Relaxed surfaces of SrAg2GeS4 (Ama2)

Miller indices refer to the conventional cell with roughly a = 10.2 Å, b = 10.2 Å, c = 6.7 Å. A slab's termination, or an adsorbate's site, needn't be the most stable one. Unless it was free, the lattice is the bulk crystal's, which may come from another functional.

A (001) slab (12 Ag, 6 Ge, 24 S and 6 Sr atoms), relaxed in r2SCAN+rVV10 with the first 16 atoms held:
48
Lattice="10.0404 0 0 0 10.2339 0 0 0 24.9471" pbc="T T F"
S 5.518 2.558 11.118
S 4.523 7.675 11.118
S 9.083 2.558 11.369
S 0.957 7.675 11.369
Ag 3.905 1.077 12.457
Ge 7.217 2.558 12.547
Ag 3.905 4.04 12.457
Ag 6.135 6.194 12.457
Ge 2.824 7.675 12.547
Ag 6.135 9.157 12.457
Sr 0 0 12.602
Sr 0 5.117 12.602
S 7.199 0.744 13.829
S 7.199 4.373 13.829
S 2.841 5.861 13.829
S 2.841 9.49 13.829
S 0.359 2.558 7.654
S 9.681 7.675 7.654
S 4.088 2.558 7.83
S 5.952 7.675 7.83
Ge 2.197 2.558 8.927
Ge 7.843 7.675 8.927
Ag 9.06 1.03 9.031
Ag 9.06 4.087 9.031
Ag 0.98 6.147 9.031
Ag 0.98 9.204 9.031
Sr 5.02 0 9.225
Sr 5.02 5.117 9.225
S 2.207 0.71 10.247
S 2.207 4.407 10.247
S 7.833 5.827 10.247
S 7.833 9.524 10.247
S 4.029 2.558 14.807
S 6.011 7.675 14.807
S 0.355 2.558 14.959
S 9.685 7.675 14.959
Sr 5.02 0 15.9
Sr 5.02 5.117 15.9
Ag 8.911 0.912 16.05
Ag 8.911 4.205 16.05
Ag 1.129 6.029 16.05
Ag 1.129 9.322 16.05
Ge 2.264 2.558 16.202
Ge 7.776 7.675 16.202
S 2.414 0.693 17.386
S 2.414 4.424 17.386
S 7.626 5.81 17.386
S 7.626 9.541 17.386

A (110) slab (12 Ag, 6 Ge, 24 S and 6 Sr atoms), relaxed in r2SCAN+rVV10 with the first 16 atoms held:
48
Lattice="6.8355 0 0 0 14.3367 0 0 0 25.6677" pbc="T T F"
S 1.171 6.447 11.327
Ag 6.634 11.107 11.284
S 5.294 8.92 11.397
S 5.546 1.43 11.725
S 1.171 13.152 11.8
Ge 6.724 7.73 12.61
Sr 6.779 3.926 12.834
Ag 3.216 5.476 12.792
Sr 3.361 11.095 12.834
Ag 3.216 2.377 12.876
Ge 6.724 0.122 13.058
S 5.546 6.423 13.943
S 1.171 9.037 13.868
S 1.171 1.405 14.341
S 5.294 13.269 14.271
Ag 6.634 11.083 14.384
S 4.45 9.869 7.618
S 1.928 12.76 7.729
Ag 3.312 0.339 7.935
S 2.211 4.969 8.034
S 4.736 2.223 8.122
Ag 6.601 9.999 8.708
Ge 3.242 11.302 8.795
Ge 3.408 3.597 9.271
Sr 6.774 0.208 9.368
Ag 0.138 4.834 9.403
Sr 3.407 7.453 9.44
S 1.874 9.968 9.99
S 4.555 12.458 10.223
S 1.951 2.491 10.598
S 4.746 4.88 10.569
Ag 3.256 0.226 10.906
Ag 3.256 7.627 14.762
S 4.746 2.973 15.099
S 1.951 5.362 15.07
S 4.555 9.731 15.445
S 1.874 12.222 15.678
Sr 3.407 0.4 16.228
Ag 0.138 3.018 16.265
Sr 6.774 7.645 16.3
Ge 3.408 4.255 16.396
Ge 3.242 10.888 16.872
Ag 6.601 12.191 16.96
S 4.736 5.63 17.545
S 2.211 2.884 17.633
Ag 3.312 7.513 17.733
S 1.928 9.43 17.938
S 4.45 12.32 18.049

A (111) slab (24 Ag, 12 Ge, 48 S and 12 Sr atoms), relaxed in r2SCAN+rVV10 with the first 42 atoms held:
96
Lattice="12.1463 0 0 -3.8467 11.6901 0 0 0 30.3731" pbc="T T F"
S 2.157 8.815 12.235
S 8.23 8.815 12.235
Ag 0.505 10.669 12.646
Ag 6.579 10.669 12.646
Ag -1.338 8.176 12.704
Ag 4.735 8.176 12.704
Sr 1.589 3.52 12.78
Sr 7.662 3.52 12.78
S 2.265 0.372 13.187
S 8.339 0.372 13.187
S 0.104 5.992 13.596
S 6.177 5.992 13.596
Ag 4.352 1.572 14.079
Ag 10.425 1.572 14.079
S -1.446 8.933 15.101
S 4.628 8.933 15.101
Ge -2.181 11.029 15.059
S 1.686 10.992 15.126
Ge 3.892 11.029 15.059
S 7.759 10.992 15.126
S 3.088 5.122 15.171
S 9.161 5.122 15.171
Sr 1.589 7.999 15.253
Sr 7.662 7.999 15.253
S -0.069 2.908 15.428
S 6.004 2.908 15.428
Ge -0.777 5.013 15.368
Ge 5.296 5.013 15.368
Ag 2.509 2.851 16.218
Ag 8.582 2.851 16.218
S 2.401 0.419 16.855
S 8.474 0.419 16.855
S -0.069 6.084 17.181
S 6.004 6.084 17.181
Ag -1.721 7.938 17.593
Ag 4.352 7.938 17.593
Sr 5.435 0.788 17.727
Sr 11.509 0.788 17.727
Ag 2.509 5.445 17.651
Ag 8.582 5.445 17.651
S 2.265 9.331 18.134
S 8.339 9.331 18.134
S 10.628 3.356 8.304
S 4.566 3.496 8.263
Sr 9.996 6.218 8.35
Ag 1.024 10.257 8.444
S 2.452 8.369 8.5
S 8.447 8.67 8.586
Ag 4.473 5.824 9.188
Ag 6.695 4.095 9.358
Ag 0.442 4.206 9.433
Ge 10.013 2.082 10.047
Ge 3.894 2.273 9.987
S 7.813 1.955 10.127
S 1.713 2.058 10.089
S 6.805 11.659 10.057
S 4.557 0.131 10.153
S 5.322 7.939 10.24
S -0.707 7.958 10.252
Ge 1.502 7.731 10.396
Ge 7.529 7.808 10.372
Sr 3.861 10.72 10.38
Sr -2.433 10.821 10.411
S 8.193 5.665 10.541
S 2.068 5.606 10.603
Ag -1.445 5.593 11.506
S 4.659 3.057 11.939
S 10.708 3.1 11.933
Ag 4.252 5.536 11.983
S 3.941 3.301 18.535
S 10.036 3.277 18.536
Ag -1.584 10.433 18.94
Ag 4.402 10.539 18.962
S 2.253 6.339 19.994
Ge 7.754 8.29 20.033
S 1.087 2.11 20.076
S 6.941 2.224 20.137
Sr 5.707 5.004 20.094
Sr -0.753 5.397 20.082
S 8.509 6.206 20.064
S 5.535 8.046 20.093
Ge 1.596 8.486 20.118
S 3.913 0.092 20.287
S 9.917 0.247 20.282
Ge 9.119 2.355 20.335
S -0.577 8.353 20.252
Ge 3.313 2.187 20.362
Ag -3.261 11.56 21.01
Ag 6.383 0.02 21.057
Ag 2.696 4.964 21.813
Ag -0.27 2.562 21.948
S 2.571 9.429 21.893
S 8.329 9.363 21.896
S 4.037 3.099 22.246
S 9.7 3.442 22.186
Sr 5.425 9.926 22.192

A (100) slab (16 Ag, 8 Ge, 32 S and 8 Sr atoms), relaxed in r2SCAN+rVV10:
64
Lattice="6.8355 0 0 0 10.0404 0 0 0 35.8678" pbc="T T F"
Sr 0.163 0.163 8.308
S 4.713 2.083 8.346
S 1.082 7.361 8.344
Ag 6.586 3.398 9.214
Ag 3.076 6.358 9.43
S 2.023 3.959 9.995
Ge 3.395 2.184 10.153
Ge 6.701 7.238 10.181
S 5.274 5.541 10.282
S 5.453 9.048 10.312
S 1.981 0.514 10.462
Ag 3.212 8.598 11.476
Ag 6.691 4.079 11.943
S 4.625 2.306 12.013
S 1.167 7.123 12.003
Sr 6.808 0.024 12.811
Sr 3.321 5.004 12.805
S 1.212 2.841 13.615
S 4.597 7.862 13.561
Ag 3.31 1.211 13.901
Ag 6.623 6.274 13.977
S 1.883 9.565 15.329
S 5.554 0.962 15.358
Ge 6.719 2.839 15.399
S 5.274 4.52 15.383
S 2.106 5.999 15.356
Ge 3.301 7.86 15.355
Ag 3.174 1.112 16.842
Ag 6.588 6.11 16.893
S 1.143 2.847 17.225
S 4.556 7.871 17.193
Sr 3.333 5.031 17.935
Sr 6.75 10.03 17.933
S 4.561 2.173 18.642
S 1.138 7.189 18.675
Ag 6.592 3.908 19.026
Ag 3.171 8.951 18.975
S 1.856 0.5 20.485
Ge 3.301 2.182 20.469
S 2.136 4.058 20.51
S 5.301 5.495 20.539
Ge 6.719 7.2 20.513
S 5.523 9.062 20.512
Ag 3.205 8.787 21.891
Ag 6.728 3.809 21.967
S 4.629 2.179 22.253
S 1.179 7.199 22.307
Sr 6.739 0.016 23.063
Sr 3.39 4.996 23.057
Ag 3.273 0.941 23.925
S 1.207 2.714 23.855
S 4.585 7.937 23.865
Ag 6.63 6.462 24.392
S 5.399 4.506 25.406
S 2.035 6.013 25.556
S 1.856 9.52 25.586
Ge 6.813 2.836 25.715
Ge 3.284 7.823 25.687
S 5.441 1.061 25.873
Ag 6.494 8.702 26.438
Ag 3.169 1.622 26.654
S 1.295 2.937 27.522
S 4.499 7.7 27.524
Sr 3.581 4.857 27.56
